Relaxed structures: amorphous Zr35Mg26La24Hf15 oxide

A learned potential made each cell by melting and quenching, and DFT then relaxed it at 0 K.

A cell of the glass, with its volume free (Hf6La10Mg10O63Zr13), relaxed in r2SCAN+rVV10:
102
Lattice="11.1839 0 0 0 11.1839 0 0 0 11.1839" pbc="T T T"
O 10.123 9.07 0.025
Zr 5.696 10.425 0.219
O 0.655 6.663 0.272
O 2.818 4.105 0.43
O 4.954 6.069 0.403
La 2.873 7.585 0.558
O 9.349 1.858 1.086
O 7.567 3.665 1.113
La 8.318 8.274 1.168
O 2.239 9.913 1.227
O 0.828 2.566 1.255
O 9.881 4.994 1.325
Mg 7.308 1.767 1.376
O 7.723 10.714 1.361
O 7.322 6.212 1.568
O 10.958 10.982 1.655
O 5.316 10.564 2.138
Zr 0.017 6.444 2.201
Zr 2.249 3.76 2.439
Zr 5.362 6.069 2.378
O 1.688 7.654 2.543
Zr 10.658 1.435 2.741
Zr 8.228 4.762 2.767
O 10.356 8.24 2.83
Zr 0.909 9.662 2.759
O 3.584 5.336 2.851
O 4.813 7.842 3.065
O 3.473 2.516 3.333
Hf 7.133 10.741 3.333
O 1.124 5.262 3.383
Mg 4.183 9.708 3.417
O 6.708 1.578 3.452
O 6.172 4.457 3.491
O 7.801 8.803 3.525
O 0.767 2.768 3.727
O 9.211 3.184 3.717
O 9.759 5.913 3.685
O 9.037 0.482 3.817
O 0.881 0.205 3.975
Mg 5.246 2.799 4.122
O 2.491 9.362 4.284
O 7.403 6.357 4.485
Mg 2.159 1.691 4.55
La 2.858 6.863 4.631
Hf 9.124 7.625 4.646
O 5.678 10.055 4.703
Mg 6.257 8.129 4.807
Hf 8.232 1.983 5.084
La 10.983 4.323 5.16
O 10.659 8.765 5.506
O 4.995 6.798 5.648
Zr 6.182 5.195 5.722
O 6.66 3.044 5.771
O 3.569 1.006 5.861
O 4.294 4.065 5.923
O 7.76 0.362 6.247
O 7.923 8.532 6.214
La 1.533 10.462 6.201
O 1.392 5.746 6.324
O 9.742 6.332 6.3
O 1.51 2.548 6.406
O 9.342 2.984 6.53
La 5.454 11.039 6.818
O 10.672 0.179 6.889
Hf 0.181 7.371 6.892
O 2.119 8.225 6.873
Zr 9.152 10.056 6.956
Hf 3.46 2.723 7.059
O 7.2 5.441 7.45
O 5.078 8.955 7.791
La 10.945 2.119 8.015
O 5.016 1.841 8.091
O 10.635 8.814 8.138
La 7.229 3.066 8.321
Mg 1.819 5.344 8.326
Mg 9.142 5.71 8.289
O 2.7 10.54 8.35
Zr 3.276 8.517 8.518
O 0.03 6.171 8.574
La 7.051 7.984 8.613
O 8.163 10.109 8.641
O 2.706 3.599 8.831
O 3.197 6.535 9.24
O 9.063 2.029 9.49
O 8.899 7.153 9.693
O 8.372 4.575 9.804
O 0.091 3.655 9.906
O 5.602 3.9 9.894
O 1.621 8.713 9.936
O 0.665 0.849 10.017
Zr 10.877 7.749 9.964
Mg 4.85 2.111 10.059
Mg 4.003 4.952 10.205
Zr 2.192 10.711 10.436
O 4.061 9.537 10.465
O 3.232 1.273 10.715
Hf 1.71 2.707 10.677
La 9.492 0.043 10.752
O 6.694 8.813 10.816
O 6.279 1.087 10.893
Zr 9.564 3.555 11.065
Mg 6.777 4.983 11.063

A cell of the glass, with its volume free (Hf6La8Mg10O62Zr14), relaxed in r2SCAN+rVV10:
100
Lattice="10.9383 0 0 0 10.9383 0 0 0 10.9383" pbc="T T T"
O 1.853 9.963 0.123
O 5.903 9.068 0.183
O 3.14 7.408 0.407
O 6.4 2.215 0.678
Hf 5.954 0.168 0.808
O 2.581 4.591 0.85
Hf 2.676 0.762 0.904
La 4.951 4.25 0.873
Mg 9.873 6.184 0.908
O 0.378 7.463 0.939
O 6.039 6.43 1.173
O 10.017 10.368 1.322
Zr 8.144 3.271 1.367
O 1.052 2.133 1.617
Hf 1.831 6.348 1.616
O 8.414 7.471 1.634
Mg 0.706 9.328 1.584
O 3.634 2.242 2.062
O 9.07 4.932 2.125
La 4.538 8.301 2.099
O 4.332 10.723 2.064
O 7.192 10.498 2.286
Mg 8.738 9.21 2.406
O 8.745 1.898 2.598
O 6.611 4.207 2.56
O 1.82 10.69 2.633
Zr 2.193 3.51 2.813
O 0.77 5.031 2.752
Zr 7.359 6.24 2.944
O 2.277 7.575 3.197
La 10.782 0.991 3.328
O 3.705 4.847 3.285
O 10.381 9.341 3.679
Mg 7.538 0.85 3.815
O 5.629 7.018 3.775
Zr 3.418 0.37 3.98
Mg 10.112 5.017 4.031
O 8.008 8.079 4.31
O 1.887 2.104 4.36
O 4.337 9.558 4.541
O 8.096 5.293 4.592
Mg 3.029 6.203 4.569
La 5.585 3.837 4.701
O 4.716 1.6 4.844
Hf 0.974 8.587 4.775
Mg 6.089 8.701 4.81
O 9.254 0.547 5.015
O 10.297 3.338 5.11
O 0.05 6.783 5.095
O 7.257 2.318 5.178
O 6.99 10.384 5.26
O 1.871 4.788 5.436
Zr 8.9 9.538 5.444
O 2.107 10.313 5.424
O 2.442 7.619 5.946
Mg 6.096 0.945 6.179
Hf 1.202 2.98 6.177
Zr 8.977 2.228 6.32
O 10.804 9.232 6.419
La 7.72 6.435 6.468
O 5.71 5.223 6.613
O 5.421 8.086 6.551
Zr 3.648 9.235 6.586
Zr 1.011 6.114 6.849
O 10.869 1.561 6.933
O 8.251 8.715 7.173
O 4.777 10.898 7.318
Mg 0.664 10.785 7.43
O 2.672 2.412 7.455
O 7.608 1.096 7.606
O 9.839 6.163 7.582
O 0.544 4.269 7.747
O 2.931 5.721 7.661
O 8.425 3.562 7.835
Zr 4.811 6.306 8.077
O 2.419 10.239 8.211
La 6.467 9.587 8.451
Hf 3.59 1.077 8.644
O 4.106 8.31 8.597
O 1.24 7.42 8.724
La 9.983 8.244 8.736
O 5.213 2.35 8.808
O 6.643 7.09 8.867
Zr 9.541 4.746 9.106
O 10.504 10.541 9.115
Zr 7.126 2.356 9.242
La 2.402 4.242 9.334
O 4.586 5.133 9.666
Zr 2.494 8.584 9.743
O 7.202 0.402 10.07
O 2.135 1.878 10.113
O 9.028 6.446 10.121
O 8.368 9.079 10.176
O 7.779 4.094 10.313
Zr 9.243 0.012 10.535
O 4.248 0.358 10.471
O 0.045 4.474 10.465
O 9.359 2.064 10.678
Zr 7.213 7.427 10.786
Mg 0.31 2.575 10.857

A cell of the glass, with its volume free (Hf5La10Mg10O61Zr13), relaxed in r2SCAN+rVV10:
99
Lattice="11.0152 0 0 0 11.0152 0 0 0 11.0152" pbc="T T T"
Hf 6.526 1.558 0.301
O 0.722 8.146 0.274
O 5.539 10.852 0.258
O 8.452 0.856 0.438
O 5.192 3.167 0.384
O 7.802 3.459 0.639
Zr 2.93 4.667 0.654
O 6.635 6.119 0.708
O 8.706 8.202 0.687
O 3.187 6.669 0.791
Zr 10.404 6.75 0.976
O 3.585 9.417 0.993
O 10.877 2.592 1.244
O 0.861 5.248 1.213
Zr 9.246 10.135 1.289
Zr 1.388 1.069 1.714
O 2.361 2.956 1.716
Zr 6.307 4.498 1.836
Zr 2.257 8.111 1.752
Zr 9.018 2.609 2.073
Mg 7.479 7.31 2.142
O 10.975 10.639 2.15
Hf 4.952 10.423 2.202
O 5.757 1.395 2.291
O 4.299 4.603 2.347
O 6.264 8.865 2.545
O 9.277 6.404 2.63
O 3.173 0.505 2.654
Mg 4.025 2.487 2.676
Mg 0.796 3.937 2.666
O 0.604 7.696 2.929
O 8.62 0.936 3.037
O 7.46 3.443 3.197
O 8.943 9.375 3.182
O 6.505 5.922 3.322
O 3.355 7.695 3.386
Mg 4.614 6.211 3.538
O 10.115 3.521 3.652
O 0.794 1.213 3.943
Zr 10.057 0.023 4.21
Zr 9.951 7.853 4.177
O 5.221 10.556 4.241
O 1.692 4.098 4.405
La 6.633 1.576 4.615
O 4.25 2.498 4.669
Zr 6.767 9.098 4.693
La 8.461 4.997 4.772
O 8.054 7.5 4.879
La 3.083 0.327 5.188
Zr 0.252 2.789 5.336
O 4.093 5.668 5.305
La 2.078 7.165 5.267
O 10.67 9.469 5.302
O 10.741 6.523 5.429
O 7.867 10.584 5.372
Hf 3.23 3.911 5.731
O 10.017 1.188 5.9
O 7.135 3.329 6.003
O 2.794 9.189 6.127
O 5.693 8.308 6.212
O 1.983 2.266 6.412
O 10.2 3.87 6.577
O 1.841 5.253 6.887
O 4.782 0.072 6.956
O 8.347 5.656 7.121
La 6.085 5.992 7.142
Mg 9.95 10.435 7.054
Hf 4.28 9.191 7.516
O 4.089 4.129 7.635
La 10.491 6.073 7.684
La 8.417 2.931 7.839
O 10.205 8.528 8.125
Mg 6.355 0.168 8.189
O 4.14 7.131 8.225
O 8.401 0.064 8.286
O 0.359 10.956 8.361
Hf 2.725 5.691 8.602
La 1.589 1.867 8.771
O 1.391 7.148 8.848
O 6.74 4.283 8.888
O 5.807 9.446 8.95
O 2.886 9.558 9.085
O 6.919 6.967 9.216
O 6.479 1.76 9.312
Zr 4.995 3.291 9.288
La 8.211 8.819 9.264
O 10.314 2.566 9.384
Zr 0.821 9.16 9.362
O 3.769 1.675 9.468
Mg 9.746 0.708 9.668
O 1.753 4.249 9.861
O 4.181 5.136 10.07
Mg 7.694 5.409 10.193
O 9.709 5.599 10.432
Mg 3.62 10.866 10.395
La 5.05 7.595 10.467
O 10.127 10.008 10.478
Mg 10.918 3.942 10.682
O 1.733 0.443 10.917

A cell of the glass, with its volume free (Hf6La8Mg10O60Zr13), relaxed in r2SCAN+rVV10:
97
Lattice="10.8726 0 0 0 10.8726 0 0 0 10.8726" pbc="T T T"
O 8.729 5.262 0.355
O 4.534 8.396 0.42
O 3.495 5.031 0.472
O 6.924 3.321 0.698
La 3.961 10.752 0.714
O 10.516 7.252 0.849
O 10.42 9.977 0.806
O 0.181 4.313 0.88
O 9.124 1.669 1.074
Zr 3.07 7.214 1.21
O 6.507 10.658 1.205
Hf 5.279 4.425 1.339
La 8.138 7.347 1.315
Mg 8.856 3.592 1.482
O 2.017 8.904 1.5
O 4.481 2.506 1.697
La 2.061 3.377 1.849
O 1.204 1.217 1.942
Zr 10.222 0.371 2.478
Mg 0.412 8.183 2.495
Mg 10.654 5.578 2.617
O 1.593 6.474 2.617
O 6.493 5.311 2.745
O 4.095 6.905 2.982
O 4.391 0.156 3.118
O 3.927 4.334 3.191
O 9.65 7.247 3.237
O 6.758 8.334 3.156
Zr 6.325 10.412 3.164
O 9.186 4.3 3.261
O 8.441 10.626 3.364
O 0.166 9.743 3.679
O 6.597 1.614 3.773
Zr 4.736 2.466 3.826
O 1.072 4.341 3.811
Hf 5.868 6.762 3.97
O 10.024 1.598 4.193
Zr 2.701 5.721 4.245
La 2.345 10.499 4.294
Mg 7.484 4.353 4.425
O 3.106 1.911 4.798
Zr 10.336 3.542 4.848
La 8.861 8.649 4.814
Hf 8.139 1.109 5.124
O 5.621 3.818 5.224
O 7.357 6.246 5.216
O 6.846 10.136 5.171
O 1.983 7.291 5.396
O 4.542 6.502 5.509
O 4.196 9.361 5.499
O 8.411 3.035 5.659
O 2.915 4.495 5.998
O 10.05 5.106 6.179
O 1.608 0.196 6.367
O 0.615 2.778 6.397
O 9.124 0.123 6.61
Hf 3.463 7.905 6.688
Zr 2.606 2.505 6.774
Hf 4.891 4.892 6.81
Zr 5.624 10.344 6.789
O 6.618 1.241 6.867
Mg 8.3 5.942 6.938
O 9.173 7.836 6.969
Mg 10.845 0.939 7.157
La 0.429 6.834 7.192
O 4.037 0.876 7.305
O 1.867 8.624 7.705
Mg 10.492 3.886 7.804
O 6.908 9.172 7.798
O 6.568 5.477 7.946
Mg 8.203 1.507 7.999
O 4.115 3.512 8.053
O 3.915 6.403 8.059
O 4.273 9.276 8.108
Hf 2.523 10.551 8.127
Mg 5.344 2.01 8.369
O 1.795 1.623 8.523
O 9.916 2.207 8.494
Zr 8.869 9.198 8.604
O 9.181 5.169 8.724
O 0.988 4.977 8.792
O 10.771 10.204 8.831
O 7.094 2.729 9.096
O 10.412 7.674 9.231
Mg 2.832 5.394 9.428
La 5.681 7.758 9.364
O 8.242 0.204 9.528
Zr 7.424 4.613 9.693
O 5.286 0.94 10.015
O 7.9 8.164 10.064
O 2.17 10.347 10.117
La 0.021 1.21 10.242
Zr 10.594 5.761 10.307
O 1.888 6.975 10.37
Zr 0.756 8.823 10.453
Zr 7.144 1.257 10.839
O 6.057 5.729 10.759

A cell of the glass, with its volume free (Hf5La10Mg10O63Zr14), relaxed in r2SCAN+rVV10:
102
Lattice="11.0994 0 0 0 11.0994 0 0 0 11.0994" pbc="T T T"
Zr 7.312 7.09 0.32
Zr 11.074 6.704 0.352
Mg 0.651 10.35 0.36
O 5.054 2.748 0.504
O 7.354 1.197 0.69
Zr 0.744 3.274 0.733
La 4.26 4.931 0.652
O 1.993 6.21 0.685
O 4.805 10.801 0.79
O 7.066 9.041 0.919
O 9.887 10.901 0.883
O 6.854 5.131 1.084
O 1.239 1.343 1.244
Hf 8.758 4.278 1.166
O 9.778 2.507 1.352
O 10.785 4.849 1.62
O 2.099 9.334 1.721
Zr 5.729 1.381 2.061
O 7.854 7.164 2.333
O 2.178 3.638 2.356
O 0.143 7.394 2.39
Mg 3.653 10.348 2.428
O 3.677 1.208 2.497
Mg 1.396 5.499 2.566
La 8.992 0.553 2.889
O 4.826 5.367 2.853
Zr 6.773 9.021 2.959
O 8.353 4.277 3.191
O 6.597 11.093 3.216
Zr 6.711 5.71 3.337
Zr 1.84 1.55 3.359
O 5.875 2.826 3.417
O 4.683 9.108 3.421
Mg 9.714 7.955 3.495
Zr 1.687 8.423 3.521
O 8.617 9.517 3.598
Mg 4.082 3.656 3.689
O 2.389 6.604 3.699
O 2.068 10.653 4.058
O 11.002 1.041 4.172
O 6.486 7.538 4.446
Mg 9.807 4.873 4.462
O 9.236 6.615 4.724
O 2.916 2.363 4.834
O 0.38 3.793 4.797
O 0.102 8.808 4.778
Mg 7.154 3.135 4.881
O 8.421 1.687 5.041
O 6.613 4.988 5.294
O 3.781 4.634 5.354
Mg 3.285 6.456 5.391
Zr 0.551 10.598 5.631
O 2.561 8.271 5.676
Zr 10.159 2.359 5.821
La 4.848 9.074 5.755
Hf 1.999 3.718 6.062
O 9.211 4.127 6.206
La 7.938 7.117 6.364
O 0.966 1.565 6.465
O 9.876 10.842 6.526
O 5.968 2.623 6.599
O 1.829 5.736 6.716
Zr 5.319 4.664 6.809
O 4.841 6.793 6.806
O 7.026 9.375 6.792
O 4.111 10.963 6.862
La 7.689 0.425 6.959
Hf 1.094 7.635 7.058
Zr 4.353 1.679 7.548
O 10.231 7.45 7.498
O 1.114 9.703 7.463
O 3.54 3.594 7.637
O 9.699 2.094 7.807
O 0.879 3.706 7.875
O 6.693 5.478 8.14
Mg 2.862 10.21 8.354
Zr 0.613 1.674 8.505
O 2.606 1.191 8.631
La 9.522 4.405 8.628
Hf 5.413 7.05 8.836
O 1.89 7.252 8.818
La 9.901 9.374 8.836
Hf 2.059 5.107 8.931
O 4.472 8.867 8.868
O 5.464 1.303 9.164
O 8.235 0.052 9.306
O 4.013 5.639 9.322
O 7.274 7.904 9.457
O 10.947 0.193 9.655
O 0.254 5.391 9.852
O 10.843 2.689 10.113
La 6.264 10.159 10.184
O 2.35 10.267 10.278
Mg 6.533 2.443 10.407
O 8.259 3.323 10.381
O 2.314 3.627 10.499
Zr 9.343 1.235 10.722
O 0.01 8.527 10.703
La 2.992 8.23 10.87
La 3.273 1.256 10.952
O 5.282 7.083 10.992
O 9.093 6.038 11.08

A cell of the glass, with its volume free (Hf6La10Mg10O63Zr13), relaxed in r2SCAN+rVV10:
102
Lattice="11.096 0 0 0 11.096 0 0 0 11.096" pbc="T T T"
O 9.717 4.555 0.032
O 5.017 10.52 0.001
O 2.477 8.733 0.079
O 0.048 10.389 0.127
Zr 10.157 8.616 0.265
Zr 0.921 1.382 0.406
Mg 8.245 5.748 0.371
Hf 0.412 5.186 0.688
Zr 3.18 7.055 0.742
O 8.601 10.104 0.763
O 5.332 4.237 0.899
O 4.036 1.682 1.144
Zr 3.425 3.584 1.1
O 8.6 7.514 1.124
O 10.004 1.659 1.344
O 7.252 1.344 1.423
Mg 1.661 9.804 1.392
O 1.28 3.288 1.458
Zr 5.514 0.424 1.768
O 4.792 7.121 1.891
O 7.521 5.19 2.128
O 1.671 6.461 2.06
O 1.324 0.457 2.182
O 0.127 8.765 2.261
O 6.014 9.609 2.432
O 10.587 4.914 2.513
La 8.57 3.167 2.62
Zr 5.572 5.334 2.69
O 3.522 4.609 2.821
La 10.018 10.83 2.831
O 2.928 9.037 2.924
La 8.639 7.008 3.526
O 4.748 0.743 3.625
Zr 0.682 3.572 3.56
Zr 1.436 7.669 3.643
Zr 4.915 8.488 3.667
O 10.329 2.359 4.007
O 6.197 6.97 3.994
O 9.032 9.279 4.304
O 7.629 1.581 4.362
O 5.634 4.222 4.359
La 2.388 0.117 4.458
O 2.217 2.512 4.452
O 10.789 7.188 4.591
O 8.883 4.996 4.868
O 3.058 6.991 4.903
O 11.049 10.882 4.886
Zr 6.073 0.609 5.141
O 0.95 4.58 5.32
La 3.443 4.64 5.325
O 5.077 9.746 5.282
O 1.498 9.001 5.414
Zr 10.4 8.978 5.77
La 9.417 1.167 5.955
La 7.179 4.193 6.015
Mg 10.535 5.726 5.978
Mg 1.431 2.601 6.314
O 5.483 1.93 6.472
O 2.316 0.782 6.711
O 8.747 8.053 6.724
O 7.118 10.884 6.83
Hf 2.326 7.824 6.866
O 0.443 7.201 7.139
O 6.395 6.018 7.223
Mg 5.574 9.577 7.235
O 10.938 2.216 7.285
O 2.911 3.341 7.342
O 10.009 10.336 7.322
O 8.037 2.502 7.424
Mg 3.888 1.611 7.557
O 9.448 5.505 7.749
O 3.122 6.043 7.667
O 4.152 8.367 7.73
Mg 8.334 9.648 8.047
Hf 8.047 6.878 8.189
La 0.778 0.118 8.372
Zr 6.698 1.309 8.417
O 1.895 9.132 8.431
O 4.651 10.974 8.45
Hf 5.013 6.657 8.559
O 6.64 8.419 8.573
La 9.771 3.491 8.946
Mg 10.976 6.663 8.928
Hf 2.644 4.377 9.038
O 5.163 2.322 9.224
O 0.707 4.857 9.309
O 4.568 4.925 9.416
O 9.266 8.076 9.478
O 7.757 10.949 9.451
Hf 3.532 9.529 9.575
O 7.116 5.895 9.873
O 10.586 1.504 9.987
O 7.704 2.479 10.043
Mg 6.092 3.929 10.164
O 2.364 0.127 10.253
Mg 4.013 1.183 10.331
O 2.519 2.72 10.296
O 4.556 7.731 10.26
O 0.207 6.997 10.897
Zr 8.698 0.902 10.995
O 2.571 5.258 11.087
La 6.734 8.774 11.09
